Relaxed structures: Ag3Cl5

A uniaxial stress strained Ag3Cl5 along [010]. Positive strain is tensile. The atoms and the rest of the lattice relaxed, so that the only stress is the imposed one.

Ag3Cl5 (C2/m), relaxed in PBEsol (VASP):
{"group": "C2/m", "cell": {"a": 11.093, "b": 6.058, "c": 7.84, "beta": 134.39}, "sites": [["Ag", "2a", 0, 0, 0], ["Ag", "4i", 0.0976, 0.5, 0.3906], ["Cl", "2b", 0, 0.5, 0], ["Cl", "4i", 0.1028, 0, 0.3935], ["Cl", "4i", 0.1914, 0.5, 0.7881]]}

Ag3Cl5 (C2/m), relaxed in vdW-DF2 (VASP):
{"group": "C2/m", "cell": {"a": 11.54, "b": 6.278, "c": 8.142, "beta": 133.82}, "sites": [["Ag", "2a", 0, 0, 0], ["Ag", "4i", 0.0992, 0.5, 0.3931], ["Cl", "2b", 0, 0.5, 0], ["Cl", "4i", 0.1009, 0, 0.3968], ["Cl", "4i", 0.1927, 0.5, 0.7931]]}

Ag3Cl5 (C2/m), +1% uniaxial strain along [010], relaxed in r2SCAN (VASP):
{"group": "C2/m", "cell": {"a": 11.208, "b": 6.162, "c": 7.919, "beta": 134.39}, "sites": [["Ag", "2a", 0, 0, 0], ["Ag", "4i", 0.0973, 0.5, 0.3903], ["Cl", "2b", 0, 0.5, 0], ["Cl", "4i", 0.1029, 0, 0.3953], ["Cl", "4i", 0.1921, 0.5, 0.79]]}

Ag3Cl5 (C2/m), +1% uniaxial strain along [010], relaxed in PBEsol (VASP):
{"group": "C2/m", "cell": {"a": 11.085, "b": 6.118, "c": 7.829, "beta": 134.37}, "sites": [["Ag", "2a", 0, 0, 0], ["Ag", "4i", 0.0979, 0.5, 0.3909], ["Cl", "2b", 0, 0.5, 0], ["Cl", "4i", 0.1028, 0, 0.3936], ["Cl", "4i", 0.1911, 0.5, 0.7882]]}

Ag3Cl5 (C2/m), +1% uniaxial strain along [010], relaxed in vdW-DF2 (VASP):
{"group": "C2/m", "cell": {"a": 11.526, "b": 6.34, "c": 8.127, "beta": 133.8}, "sites": [["Ag", "2a", 0, 0, 0], ["Ag", "4i", 0.0996, 0.5, 0.3934], ["Cl", "2b", 0, 0.5, 0], ["Cl", "4i", 0.1009, 0, 0.3969], ["Cl", "4i", 0.1923, 0.5, 0.7931]]}

Ag3Cl5 (C2/m), +2% uniaxial strain along [010], relaxed in r2SCAN (VASP):
{"group": "C2/m", "cell": {"a": 11.201, "b": 6.223, "c": 7.906, "beta": 134.38}, "sites": [["Ag", "2a", 0, 0, 0], ["Ag", "4i", 0.0976, 0.5, 0.3905], ["Cl", "2b", 0, 0.5, 0], ["Cl", "4i", 0.103, 0, 0.3955], ["Cl", "4i", 0.1919, 0.5, 0.7902]]}

Ag3Cl5 (C2/m), +2% uniaxial strain along [010], relaxed in PBEsol (VASP):
{"group": "C2/m", "cell": {"a": 11.077, "b": 6.179, "c": 7.817, "beta": 134.36}, "sites": [["Ag", "2a", 0, 0, 0], ["Ag", "4i", 0.0982, 0.5, 0.3911], ["Cl", "2b", 0, 0.5, 0], ["Cl", "4i", 0.1029, 0, 0.3937], ["Cl", "4i", 0.1908, 0.5, 0.7883]]}

Ag3Cl5 (C2/m), +2% uniaxial strain along [010], relaxed in vdW-DF2 (VASP):
{"group": "C2/m", "cell": {"a": 11.514, "b": 6.403, "c": 8.113, "beta": 133.78}, "sites": [["Ag", "2a", 0, 0, 0], ["Ag", "4i", 0.1, 0.5, 0.3936], ["Cl", "2b", 0, 0.5, 0], ["Cl", "4i", 0.1008, 0, 0.3969], ["Cl", "4i", 0.192, 0.5, 0.7931]]}

Ag3Cl5 (C2/m), +3% uniaxial strain along [010], relaxed in r2SCAN (VASP):
{"group": "C2/m", "cell": {"a": 11.194, "b": 6.284, "c": 7.896, "beta": 134.37}, "sites": [["Ag", "2a", 0, 0, 0], ["Ag", "4i", 0.0979, 0.5, 0.3907], ["Cl", "2b", 0, 0.5, 0], ["Cl", "4i", 0.1031, 0, 0.3956], ["Cl", "4i", 0.1916, 0.5, 0.7903]]}

Ag3Cl5 (C2/m), +3% uniaxial strain along [010], relaxed in PBEsol (VASP):
{"group": "C2/m", "cell": {"a": 11.071, "b": 6.24, "c": 7.807, "beta": 134.35}, "sites": [["Ag", "2a", 0, 0, 0], ["Ag", "4i", 0.0984, 0.5, 0.3913], ["Cl", "2b", 0, 0.5, 0], ["Cl", "4i", 0.103, 0, 0.3938], ["Cl", "4i", 0.1906, 0.5, 0.7884]]}

Ag3Cl5 (C2/m), +3% uniaxial strain along [010], relaxed in vdW-DF2 (VASP):
{"group": "C2/m", "cell": {"a": 11.502, "b": 6.466, "c": 8.101, "beta": 133.76}, "sites": [["Ag", "2a", 0, 0, 0], ["Ag", "4i", 0.1004, 0.5, 0.3938], ["Cl", "2b", 0, 0.5, 0], ["Cl", "4i", 0.1007, 0, 0.3969], ["Cl", "4i", 0.1917, 0.5, 0.7931]]}

Ag3Cl5 (C2/m), +3% uniaxial strain along [010], other dimensions held, relaxed in r2SCAN (VASP):
{"group": "C2/m", "cell": {"a": 11.216, "b": 6.284, "c": 7.93, "beta": 134.4}, "sites": [["Ag", "2a", 0, 0, 0], ["Ag", "4i", 0.0974, 0.5, 0.3897], ["Cl", "2b", 0, 0.5, 0], ["Cl", "4i", 0.1033, 0, 0.3943], ["Cl", "4i", 0.1912, 0.5, 0.7885]]}

Ag3Cl5 (C2/m), +3% uniaxial strain along [010], other dimensions held, relaxed in PBEsol (VASP):
{"group": "C2/m", "cell": {"a": 11.095, "b": 6.24, "c": 7.839, "beta": 134.38}, "sites": [["Ag", "2a", 0, 0, 0], ["Ag", "4i", 0.0978, 0.5, 0.3902], ["Cl", "2b", 0, 0.5, 0], ["Cl", "4i", 0.1034, 0, 0.3927], ["Cl", "4i", 0.1902, 0.5, 0.7866]]}

Ag3Cl5 (C2/m), +3% uniaxial strain along [010], other dimensions held, relaxed in vdW-DF2 (VASP):
{"group": "C2/m", "cell": {"a": 11.542, "b": 6.466, "c": 8.143, "beta": 133.83}, "sites": [["Ag", "2a", 0, 0, 0], ["Ag", "4i", 0.0997, 0.5, 0.3927], ["Cl", "2b", 0, 0.5, 0], ["Cl", "4i", 0.1013, 0, 0.3957], ["Cl", "4i", 0.1911, 0.5, 0.7911]]}
